Relaxed structures: In0.5Ga0.5As/In0.125Al0.75Ga0.125As0.625Sb0.375 on InP(001)

Each layer is strained to the substrate's lattice, and an alloy is one quasirandom cell.

A superlattice of the two layers (Al18As41Ga14In16Sb7), relaxed in r2SCAN:
96
Lattice="8.3226 0 0 0 8.3226 0 0 0 35.2451" pbc="T T T"
Ga 8.321 4.213 0.635
Ga 4.172 4.274 0.645
Ga 4.174 8.196 0.663
In 8.315 8.279 0.65
As 2.084 4.209 1.983
As 6.245 4.26 2.034
As 6.138 8.21 2.147
As 2.19 8.286 2.092
In 2.134 2.123 3.573
In 6.2 2.111 3.577
Ga 6.219 6.197 3.572
In 2.104 6.208 3.654
As 8.196 6.236 5.025
As 0.006 2.072 5.094
As 4.29 6.135 5.117
As 4.167 2.188 5.226
Ga 4.21 4.198 6.638
In 8.284 4.181 6.637
In 4.205 8.289 6.637
In 8.274 8.29 6.643
As 2.192 4.263 8.05
As 6.137 4.158 8.173
As 2.083 8.213 8.162
As 6.234 0.007 8.287
In 2.121 2.11 9.575
Ga 6.197 2.116 9.6
Ga 2.123 6.202 9.562
Ga 6.205 6.21 9.582
As 0.004 6.138 10.876
As 8.217 2.183 10.982
As 4.163 6.237 11.013
As 4.265 2.074 11.116
Ga 4.192 4.185 12.432
Ga 8.283 4.196 12.378
In 8.287 8.288 12.397
Ga 4.202 8.286 12.451
As 2.054 4.147 13.703
As 2.168 0.017 13.821
As 6.26 4.262 13.829
As 6.159 8.213 13.948
In 2.081 6.203 15.31
In 2.065 2.123 15.372
In 6.25 2.114 15.364
Ga 6.237 6.197 15.365
As 4.235 6.119 16.803
As 8.245 6.234 16.827
As 4.163 2.2 16.929
As 8.311 2.08 16.995
Al 4.166 4.199 18.328
Al 8.304 4.215 18.273
In 4.165 8.286 18.291
Al 8.303 8.262 18.264
As 2.052 4.205 19.672
As 6.255 4.283 19.675
As 6.349 8.206 19.744
As 1.96 8.284 19.733
Al 1.982 2.089 21.014
In 6.34 2.098 21.143
Al 2.053 6.236 21.128
Al 6.262 6.231 21.202
As 4.116 6.242 22.538
As 0.157 2.092 22.633
As 0.038 6.232 22.562
Sb 4.031 2.078 22.653
Al 0.121 4.181 23.959
Ga 0.105 8.306 23.968
Al 4.034 4.307 24.077
Ga 4.05 8.191 24.074
As 2.026 4.214 25.51
Sb 6.286 4.208 25.477
As 2.037 8.278 25.515
Sb 6.275 8.285 25.498
Al 2.049 2.089 26.837
Al 1.956 6.241 26.948
Al 6.261 2.096 27.025
Al 6.402 6.234 27.145
Sb 4.104 2.164 28.492
Sb 4.117 6.176 28.455
Sb 0.05 2.07 28.582
As 0.084 6.247 28.568
Al 0.045 4.282 30.062
Al 0.046 8.195 30.088
Al 4.115 4.193 30.152
In 4.11 8.311 30.185
As 6.261 4.3 31.397
As 6.371 8.186 31.523
As 2.055 4.195 31.553
As 1.937 8.296 31.678
Al 1.961 2.117 32.945
In 6.367 2.117 32.868
Al 2.069 6.212 33.024
Al 6.251 6.205 32.976
As 8.309 6.137 34.357
As 4.172 6.238 34.383
Sb 4.114 2.071 34.462
As 0.076 2.189 34.488
